Relaxed point defects in YBi2Cu2O4Se2 (I4/mmm)

Each is one defect in a periodic cell, named by the atoms that it adds and removes. Nearby atoms may have rearranged, and its site needn't be the most stable one. Unless it was free, the lattice is the bulk crystal's, which may come from another functional.

One Se vacancy (Bi18Cu18O36Se17Y9), relaxed in r2SCAN+rVV10:
98
Lattice="11.5508 0 0 -5.7754 -5.7754 12.285 0 -23.1017 24.57" pbc="T T T"
Y 0 0 0
Bi 1.94 -1.94 2.481
Bi 5.775 -1.927 2.488
Bi 9.611 -1.94 2.481
Se 3.869 -3.869 4.594
Se 7.682 -3.869 4.594
Se 0 -3.814 4.59
Cu 1.972 -3.9 6.077
Cu 5.775 -3.866 6.139
Cu 9.579 -3.9 6.077
Se 1.928 -5.775 7.639
Se 9.623 -5.775 7.639
Se 5.775 -5.775 7.655
Bi 0 -7.691 9.796
Bi 3.854 -7.697 9.788
Bi 7.697 -7.697 9.788
O 0 -9.629 10.893
O 3.853 -9.624 10.909
O 7.698 -9.624 10.909
O -1.927 -7.698 10.909
O 1.927 -7.698 10.909
O 5.775 -7.7 10.907
O -3.851 -5.775 10.907
O 0 -5.775 10.916
O 3.851 -5.775 10.907
Y 1.923 -9.628 12.267
Y 5.775 -9.619 12.282
Y 9.628 -9.628 12.267
Y -1.932 -5.775 12.282
Y 1.932 -5.775 12.282
O 1.931 -11.551 13.643
O 9.619 -11.551 13.643
O 0 -9.619 13.643
O 5.775 -11.551 13.659
O 3.848 -9.619 13.659
O 7.702 -9.619 13.659
O -1.932 -7.702 13.659
O 1.932 -7.702 13.659
O 5.775 -7.693 13.665
Bi 0 -11.551 14.754
Bi 3.848 -11.551 14.773
Bi 7.702 -11.551 14.773
Se -1.907 -13.458 16.879
Se 1.907 -13.458 16.879
Se 5.775 -13.512 16.875
Cu -1.876 -15.354 18.362
Cu 1.876 -15.354 18.362
Cu 0 -13.461 18.424
Cu -3.803 -13.427 18.362
Cu 3.803 -13.427 18.362
Cu -1.91 -11.551 18.424
Cu 1.91 -11.551 18.424
Cu 5.775 -11.551 18.415
Cu 3.422 -17.326 18.74
Cu 8.129 -17.326 18.74
Cu 5.775 -14.973 18.74
Se 0 -15.399 19.924
Se 3.811 -15.362 19.94
Se 7.739 -15.362 19.94
Bi -1.915 -17.326 22.081
Bi 1.915 -17.326 22.081
Bi 5.775 -17.326 22.059
O 0 -21.177 23.192
O 3.849 -21.179 23.194
O 7.702 -21.179 23.194
O -1.923 -19.253 23.194
O 1.923 -19.253 23.194
O 5.775 -19.248 23.178
O -3.853 -17.326 23.178
O 0 -17.326 23.201
O 3.853 -17.326 23.178
Y 0 -19.258 24.567
Y 3.853 -19.249 24.552
Y 7.698 -19.249 24.552
O 5.775 -23.102 25.944
O 3.844 -21.175 25.944
O 7.707 -21.175 25.944
O -1.927 -19.258 25.944
O 1.927 -19.258 25.944
O 5.775 -19.258 25.928
O 1.918 -23.102 25.95
O 9.633 -23.102 25.95
O 0 -21.184 25.95
Bi -1.94 -21.162 27.051
Bi 1.94 -21.162 27.051
Bi 5.775 -21.175 27.058
Se -3.814 -23.102 29.16
Se 3.814 -23.102 29.16
Cu 3.9 -25.074 30.647
Cu 7.651 -25.074 30.647
Cu 5.775 -23.102 30.7
Cu 0 -25.455 31.025
Se -1.964 -25.066 32.225
Se 1.964 -25.066 32.225
Se 5.775 -25.029 32.209
Bi -3.854 -26.955 34.358
Bi 0 -26.962 34.366
Bi 3.854 -26.955 34.358
